Relaxed structures from a DFT study of SiH2(NEt2)2 adsorbed on α-cristobalite SiO2(101) with 4.9 single silanols per nm²

They can include metastable forms and reference structures, such as a clean host or a free molecule. Learned potentials proposed many of the starting structures, and made any amorphous part.

A slab (C8H38N2O64Si33), relaxed in r2SCAN+rVV10 with the first 40 atoms held:
145
Lattice="12.8567 0 0 -2.0524 12.6918 0 0 0 32" pbc="T T F"
H 7.08 2.814 5
H 3.353 5.987 5
H -0.375 9.16 5
H 8.755 12.333 5
H 1.73 0.184 5.474
H 10.859 3.357 5.474
H 7.132 6.53 5.474
H 3.405 9.703 5.474
O 5.86 1.102 6.332
O 2.133 4.275 6.332
O 11.262 7.448 6.332
O 7.535 10.621 6.332
Si 6.589 2.542 6.355
Si 2.862 5.715 6.355
Si -0.866 8.888 6.355
Si 8.264 12.061 6.355
Si 2.254 0.294 6.843
O 9.267 0.518 6.773
Si 11.383 3.467 6.843
O 5.539 3.691 6.773
Si 7.656 6.64 6.843
O 1.812 6.864 6.773
Si 3.929 9.813 6.843
O 10.941 10.037 6.773
O 0 2.816 6.898
O 9.129 5.989 6.898
O 5.402 9.162 6.898
O 1.675 12.335 6.898
Si 5.232 0.017 7.345
O 2.383 1.84 7.29
Si 1.505 3.19 7.345
O 11.512 5.013 7.29
Si 10.634 6.363 7.345
O 7.785 8.186 7.29
Si 6.907 9.536 7.345
O 4.058 11.358 7.29
O 7.806 2.577 7.414
O 4.078 5.75 7.414
O 0.351 8.923 7.414
O 9.48 12.096 7.414
Si 9.102 1.722 7.84
Si 5.379 4.891 7.849
O 10.41 2.669 7.866
O 6.679 5.85 7.863
Si 1.65 8.063 7.854
O 2.952 9.018 7.864
Si 10.781 11.24 7.858
O -0.774 12.194 7.864
O 5.253 0.659 8.822
O 1.542 3.796 8.84
O 10.67 7.013 8.821
O 6.912 10.166 8.833
O 8.852 1.149 9.324
O 5.208 4.291 9.337
O 1.449 7.48 9.348
O 10.603 10.697 9.374
O 9.243 5.314 10.21
O 1.758 11.668 10.227
Si 4.592 0.397 10.265
O 0.126 2.143 10.321
Si 0.916 3.555 10.305
Si 10.013 6.737 10.262
O 5.467 8.523 10.284
Si 6.26 9.933 10.29
O 3.574 1.598 10.622
O -0.112 4.764 10.617
O 8.977 7.922 10.619
O 5.263 11.147 10.652
Si 9.397 1.348 10.828
Si 5.702 4.516 10.864
Si 1.944 7.672 10.88
Si 11.071 10.873 10.917
O 10.857 0.68 10.955
O 7.178 3.905 11.109
O 3.411 7.044 11.097
O 9.566 2.904 11.229
O 5.82 6.086 11.206
O -0.306 10.281 11.158
Si 8.724 4.276 11.347
O 2.061 9.239 11.254
O 5.747 0.399 11.392
Si 12.354 1.109 11.394
O 2.077 3.585 11.428
O 11.172 6.747 11.39
Si 4.95 7.436 11.376
O 7.446 9.929 11.395
Si 1.253 10.629 11.369
O -1.716 12.416 11.39
O 8.358 0.609 11.82
Si 3.408 2.724 11.784
O 4.662 3.745 11.823
Si -0.361 5.886 11.755
O 0.897 6.898 11.845
Si 8.755 9.055 11.753
O 10.037 10.036 11.844
Si 5.042 12.289 11.785
O 12.414 1.844 12.84
O 8.956 4.961 12.813
O 1.507 11.309 12.832
O 5.106 8.025 12.879
H 9.872 4.942 13.127
O 3.251 2.023 13.234
O -0.711 5.152 13.169
H 6.006 8.183 13.189
O 8.433 8.348 13.189
H 2.416 11.276 13.161
O 4.784 11.656 13.246
H 3.282 1.061 13.258
H -0.368 4.256 13.279
H 8.713 7.431 13.289
H 8.238 11.923 13.274
H 12.181 1.305 13.633
H 5.51 11.697 13.919
H 1.29 0.157 14.084
H 9.541 1.439 14.23
H 10.216 11.18 14.219
Si 10.031 0.062 14.467
H -0.276 11.321 14.81
H 5.179 9.671 15.008
C -0.902 12.201 14.95
N 11.624 0.239 15.137
H 7.673 10.147 15.06
C 10.499 11.787 15.083
N 6.681 11.956 15.31
H 7.569 0.961 15.568
H 1.51 0.042 15.833
C 6.986 10.595 15.787
C 5.764 9.701 15.929
H -0.065 1.739 16.039
H 10.375 11.146 15.966
C 7.758 0.027 16.103
H 4.756 12.174 16.102
C 11.866 1.185 16.234
H 11.059 1.924 16.213
H 6.082 8.683 16.16
H 5.11 10.029 16.739
H 7.529 10.63 16.742
C 8.173 0.331 17.534
C 11.945 0.543 17.613
H 9.066 0.959 17.56
H 10.783 12.614 17.716
H 9.022 12.606 17.807
H 7.373 0.865 18.05
H 6.33 12.112 18.099
H 11.988 1.314 18.384

A slab (C8H38N2O64Si33), relaxed in r2SCAN+rVV10 with the first 40 atoms held:
145
Lattice="12.8567 0 0 -2.0524 12.6918 0 0 0 32" pbc="T T F"
H 7.08 2.814 5
H 3.353 5.987 5
H -0.375 9.16 5
H 8.755 12.333 5
H 1.73 0.184 5.474
H 10.859 3.357 5.474
H 7.132 6.53 5.474
H 3.405 9.703 5.474
O 5.86 1.102 6.332
O 2.133 4.275 6.332
O 11.262 7.448 6.332
O 7.535 10.621 6.332
Si 6.589 2.542 6.355
Si 2.862 5.715 6.355
Si -0.866 8.888 6.355
Si 8.264 12.061 6.355
Si 2.254 0.294 6.843
O 9.267 0.518 6.773
Si 11.383 3.467 6.843
O 5.539 3.691 6.773
Si 7.656 6.64 6.843
O 1.812 6.864 6.773
Si 3.929 9.813 6.843
O 10.941 10.037 6.773
O 0 2.816 6.898
O 9.129 5.989 6.898
O 5.402 9.162 6.898
O 1.675 12.335 6.898
Si 5.232 0.017 7.345
O 2.383 1.84 7.29
Si 1.505 3.19 7.345
O 11.512 5.013 7.29
Si 10.634 6.363 7.345
O 7.785 8.186 7.29
Si 6.907 9.536 7.345
O 4.058 11.358 7.29
O 7.806 2.577 7.414
O 4.078 5.75 7.414
O 0.351 8.923 7.414
O 9.48 12.096 7.414
Si 9.103 1.722 7.84
O 10.41 2.671 7.865
Si 5.379 4.891 7.851
O 6.679 5.85 7.862
Si 1.649 8.064 7.855
O 2.953 9.018 7.864
Si 10.78 11.24 7.851
O -0.774 12.193 7.865
O 5.253 0.644 8.831
O 1.55 3.805 8.835
O 10.671 7.013 8.821
O 6.91 10.162 8.836
O 8.87 1.145 9.325
O 5.21 4.298 9.342
O 1.445 7.492 9.353
O 10.582 10.678 9.354
O 9.233 5.318 10.204
Si 4.599 0.386 10.28
O 0.122 2.146 10.287
Si 0.917 3.556 10.294
Si 10.011 6.736 10.26
O 5.463 8.522 10.291
Si 6.26 9.929 10.295
O 1.758 11.66 10.25
O 3.582 1.591 10.631
O -0.108 4.764 10.611
O 8.977 7.922 10.618
O 5.271 11.147 10.661
Si 9.409 1.353 10.831
Si 5.699 4.521 10.871
Si 1.938 7.675 10.887
Si 11.067 10.861 10.886
O 10.866 0.684 10.981
O 7.175 3.909 11.118
O 3.404 7.039 11.093
O -0.319 10.244 11.108
O 9.572 2.912 11.219
O 5.813 6.09 11.222
Si 8.723 4.28 11.345
O 2.058 9.238 11.282
O -1.692 12.411 11.331
O 5.751 0.382 11.41
Si 12.38 1.105 11.37
O 2.073 3.57 11.422
O 11.168 6.738 11.39
Si 4.939 7.439 11.384
O 7.442 9.916 11.403
Si 1.225 10.616 11.374
O 8.363 0.624 11.818
Si 3.41 2.722 11.786
O 4.657 3.749 11.828
Si -0.364 5.882 11.752
O 0.891 6.896 11.848
Si 8.76 9.053 11.755
O 10.032 10.048 11.83
Si 5.059 12.288 11.796
O 12.496 1.829 12.817
O 8.963 4.963 12.81
O 1.389 11.298 12.85
O 5.065 8.033 12.886
H 9.88 4.948 13.119
O 3.279 2.031 13.245
O -0.713 5.141 13.163
H 5.943 8.287 13.191
O 8.474 8.355 13.201
H 2.278 11.283 13.225
H 3.07 1.092 13.255
H -0.362 4.247 13.269
H 8.707 7.423 13.284
O 4.852 11.649 13.263
H 8.252 11.811 13.258
H 12.25 1.288 13.609
H 10.462 11.308 13.856
H 5.539 11.818 13.951
H 9.705 1.388 14.169
Si 8.091 12.69 14.432
H -1.16 12.285 14.614
C 10.727 11.807 14.789
N 11.771 0.161 15.027
H 7.476 10.098 14.982
H 0.716 2.207 15.313
N 6.781 12.025 15.36
H 4.066 12.576 15.55
H -1.189 10.072 15.634
H 5.824 10.155 15.554
C 6.818 10.592 15.704
H 8.19 1.218 15.945
C 10.862 10.763 15.886
H 9.944 10.18 15.987
C 11.992 1.009 16.206
C 0.507 1.668 16.239
H 11.218 1.785 16.192
C 8.121 0.193 16.319
H 1.304 0.939 16.389
C 4.603 12.517 16.497
H -1.761 11.208 16.855
H 4.482 11.508 16.896
H 11.837 0.439 17.133
H 0.554 2.379 17.065
C 7.295 10.297 17.12
H 6.188 0.516 17.199
H 7.442 9.223 17.246
H 8.622 0.18 17.295
H 8.242 10.797 17.33
H 6.569 10.621 17.868

A slab (C8H38N2O64Si33), relaxed in r2SCAN+rVV10 with the first 40 atoms held:
145
Lattice="12.8567 0 0 -2.0524 12.6918 0 0 0 32" pbc="T T F"
H 7.08 2.814 5
H 3.353 5.987 5
H -0.375 9.16 5
H 8.755 12.333 5
H 1.73 0.184 5.474
H 10.859 3.357 5.474
H 7.132 6.53 5.474
H 3.405 9.703 5.474
O 5.86 1.102 6.332
O 2.133 4.275 6.332
O 11.262 7.448 6.332
O 7.535 10.621 6.332
Si 6.589 2.542 6.355
Si 2.862 5.715 6.355
Si -0.866 8.888 6.355
Si 8.264 12.061 6.355
Si 2.254 0.294 6.843
O 9.267 0.518 6.773
Si 11.383 3.467 6.843
O 5.539 3.691 6.773
Si 7.656 6.64 6.843
O 1.812 6.864 6.773
Si 3.929 9.813 6.843
O 10.941 10.037 6.773
O 0 2.816 6.898
O 9.129 5.989 6.898
O 5.402 9.162 6.898
O 1.675 12.335 6.898
Si 5.232 0.017 7.345
O 2.383 1.84 7.29
Si 1.505 3.19 7.345
O 11.512 5.013 7.29
Si 10.634 6.363 7.345
O 7.785 8.186 7.29
Si 6.907 9.536 7.345
O 4.058 11.358 7.29
O 7.806 2.577 7.414
O 4.078 5.75 7.414
O 0.351 8.923 7.414
O 9.48 12.096 7.414
Si 9.1 1.719 7.848
O 10.409 2.668 7.867
Si 5.379 4.893 7.852
O 6.681 5.85 7.862
Si 1.65 8.063 7.854
O 2.953 9.019 7.864
Si 10.779 11.239 7.856
O -0.773 12.19 7.865
O 5.238 0.649 8.831
O 1.547 3.812 8.831
O 10.674 7.002 8.824
O 6.942 10.18 8.822
O 8.847 1.152 9.338
O 5.206 4.328 9.354
O 1.456 7.484 9.351
O 10.576 10.688 9.363
O 0.118 2.124 10.247
O 9.259 5.287 10.219
O 5.479 8.503 10.209
Si 4.598 0.411 10.292
Si 0.897 3.544 10.28
Si 10.016 6.718 10.263
Si 6.27 9.915 10.257
O 1.768 11.679 10.283
O -0.135 4.749 10.599
O 8.971 7.903 10.602
O 5.253 11.114 10.607
O 3.59 1.615 10.655
Si 9.382 1.321 10.853
Si 5.691 4.543 10.885
Si 1.935 7.681 10.887
Si 11.051 10.863 10.903
O 10.851 0.677 10.972
O 7.164 3.929 11.126
O 3.416 7.084 11.117
O -0.329 10.257 11.116
O 9.521 2.875 11.279
O 5.812 6.11 11.265
O 2.038 9.244 11.273
O 5.783 0.417 11.395
Si 12.361 1.117 11.361
O 2.046 3.569 11.414
Si 8.716 4.271 11.368
O 11.171 6.741 11.395
Si 4.958 7.475 11.357
O 7.433 9.913 11.384
Si 1.215 10.628 11.391
O -1.726 12.41 11.364
Si -0.365 5.868 11.746
Si 8.743 9.033 11.736
O 8.371 0.53 11.842
Si 3.395 2.754 11.803
O 4.644 3.778 11.837
O 0.898 6.876 11.837
O 10.021 10.019 11.834
Si 5.037 12.234 11.759
O 12.47 1.902 12.77
O 8.952 4.977 12.822
O 5.172 8.192 12.81
O 1.363 11.268 12.876
H 9.864 4.948 13.147
H -0.378 4.217 13.24
O -0.705 5.123 13.157
H 6.069 8.127 13.166
O 8.386 8.314 13.156
H 4.947 10.567 13.245
H 2.253 11.457 13.197
O 4.74 11.507 13.184
O 3.295 2.116 13.283
H 8.731 7.423 13.294
H 2.646 1.422 13.438
H 8.329 12.548 13.503
H 12.209 1.41 13.613
H 9.677 11.475 13.81
H 10.315 2.67 14.129
H 1.335 0.028 14.258
C 8.942 12.118 14.303
H -0.374 10.465 14.527
H 9.118 1.45 14.561
H 7.65 10.436 14.65
H -1.165 8.148 14.707
H 10.293 9.23 14.774
N 11.745 0.501 14.985
C 9.862 2.137 14.968
C 8.062 11.275 15.213
C 11.199 8.922 15.3
Si 0.51 0.063 15.492
C -0.713 10.1 15.498
H 9.335 2.863 15.588
H 7.225 11.849 15.613
C 10.919 1.416 15.791
H 0.19 9.762 16.02
H 8.638 10.869 16.047
H 11.594 2.147 16.242
H 10.904 8.469 16.249
N -1.307 11.231 16.212
H 0.893 1.17 16.406
H 10.436 0.88 16.619
H 10.321 10.226 17.606
C -1.748 10.991 17.581
H 10.643 11.911 17.949
H -0.188 9.629 18.244
C -0.621 10.59 18.524
H 0.173 11.338 18.513
H -0.998 10.496 19.544

A slab (C8H38N2O64Si33), relaxed in r2SCAN+rVV10 with the first 40 atoms held:
145
Lattice="12.8567 0 0 -2.0524 12.6918 0 0 0 32" pbc="T T F"
H 7.08 2.814 5
H 3.353 5.987 5
H -0.375 9.16 5
H 8.755 12.333 5
H 1.73 0.184 5.474
H 10.859 3.357 5.474
H 7.132 6.53 5.474
H 3.405 9.703 5.474
O 5.86 1.102 6.332
O 2.133 4.275 6.332
O 11.262 7.448 6.332
O 7.535 10.621 6.332
Si 6.589 2.542 6.355
Si 2.862 5.715 6.355
Si -0.866 8.888 6.355
Si 8.264 12.061 6.355
Si 2.254 0.294 6.843
O 9.267 0.518 6.773
Si 11.383 3.467 6.843
O 5.539 3.691 6.773
Si 7.656 6.64 6.843
O 1.812 6.864 6.773
Si 3.929 9.813 6.843
O 10.941 10.037 6.773
O 0 2.816 6.898
O 9.129 5.989 6.898
O 5.402 9.162 6.898
O 1.675 12.335 6.898
Si 5.232 0.017 7.345
O 2.383 1.84 7.29
Si 1.505 3.19 7.345
O 11.512 5.013 7.29
Si 10.634 6.363 7.345
O 7.785 8.186 7.29
Si 6.907 9.536 7.345
O 4.058 11.358 7.29
O 7.806 2.577 7.414
O 4.078 5.75 7.414
O 0.351 8.923 7.414
O 9.48 12.096 7.414
Si 5.373 4.892 7.848
Si 9.104 1.72 7.856
O 10.409 2.672 7.865
O 6.681 5.841 7.866
Si 1.652 8.066 7.852
O 2.954 9.023 7.862
Si 10.779 11.236 7.854
O -0.775 12.192 7.864
O 5.267 0.66 8.822
O 1.509 3.821 8.832
O 10.674 6.985 8.831
O 6.946 10.174 8.825
O 5.119 4.324 9.337
O 10.586 10.655 9.35
O 8.904 1.168 9.363
O 1.479 7.501 9.354
O 5.523 8.465 10.218
O 1.742 11.681 10.209
Si 4.59 0.399 10.256
O 0.082 2.168 10.288
Si 0.866 3.588 10.293
O 9.241 5.303 10.25
Si 10.022 6.721 10.28
Si 6.284 9.894 10.262
O 3.576 1.602 10.602
O 8.992 7.929 10.597
O 5.241 11.081 10.597
O -0.139 4.797 10.652
Si 9.373 1.347 10.904
Si 5.651 4.497 10.853
Si 1.961 7.719 10.885
Si 11.061 10.857 10.886
O 7.12 3.853 10.977
O 10.848 0.739 11.127
O 3.432 7.104 11.132
O -0.316 10.258 11.123
O 5.791 6.051 11.274
O 2.082 9.288 11.26
O -1.691 12.421 11.264
O 5.751 0.394 11.386
Si 12.393 1.112 11.395
O 9.454 2.895 11.362
O 2.05 3.592 11.396
Si 8.631 4.293 11.364
O 11.169 6.746 11.415
Si 4.985 7.447 11.368
O 7.437 9.915 11.396
Si 1.226 10.651 11.357
Si 8.76 9.045 11.746
Si 5.011 12.208 11.734
O 8.339 0.506 11.832
Si 3.358 2.719 11.756
O 4.638 3.709 11.842
Si -0.336 5.932 11.803
O 0.91 6.958 11.838
O 10.02 10.057 11.836
O 8.741 5.074 12.774
O 5.223 8.151 12.822
O 1.443 11.366 12.811
O 12.548 1.743 12.883
H 6.135 8.123 13.146
H 3.274 1.05 13.243
H 0.582 1.936 13.198
O 3.06 1.989 13.18
H 8.752 7.393 13.241
O 8.422 8.299 13.156
H 2.341 11.301 13.165
O 4.658 11.486 13.154
O -0.435 5.291 13.281
H 5.004 10.596 13.291
H 11.765 4.605 13.437
H 6.644 3.028 13.487
H 8.471 4.584 13.616
H 7.988 1.955 13.811
H 6.57 5.842 14.109
C 7.247 2.599 14.294
H 10.447 3.199 14.29
H 5.367 4.624 14.526
H 5.949 0.918 14.623
H 10.831 0.954 14.598
H 7.988 11.326 14.747
H 6.585 12.406 14.752
C 6.106 5.311 14.942
N 7.988 3.674 14.985
C 6.355 1.756 15.193
C 7.468 12.1 15.317
Si 9.604 3.24 15.512
C 10.452 0.59 15.555
H 5.513 2.33 15.582
H 5.57 6.037 15.555
C 7.152 4.589 15.779
H 6.919 1.347 16.033
H 11.333 0.254 16.116
N 9.824 1.718 16.241
H 7.82 5.32 16.24
H 7.133 11.647 16.253
H 9.974 4.353 16.424
H 6.657 4.053 16.6
H 8.572 0.694 17.599
C 9.338 1.481 17.595
H 8.831 2.392 17.934
H 10.914 0.176 18.332
C 10.438 1.123 18.587
H 11.207 1.897 18.602
H 10.024 1.024 19.592
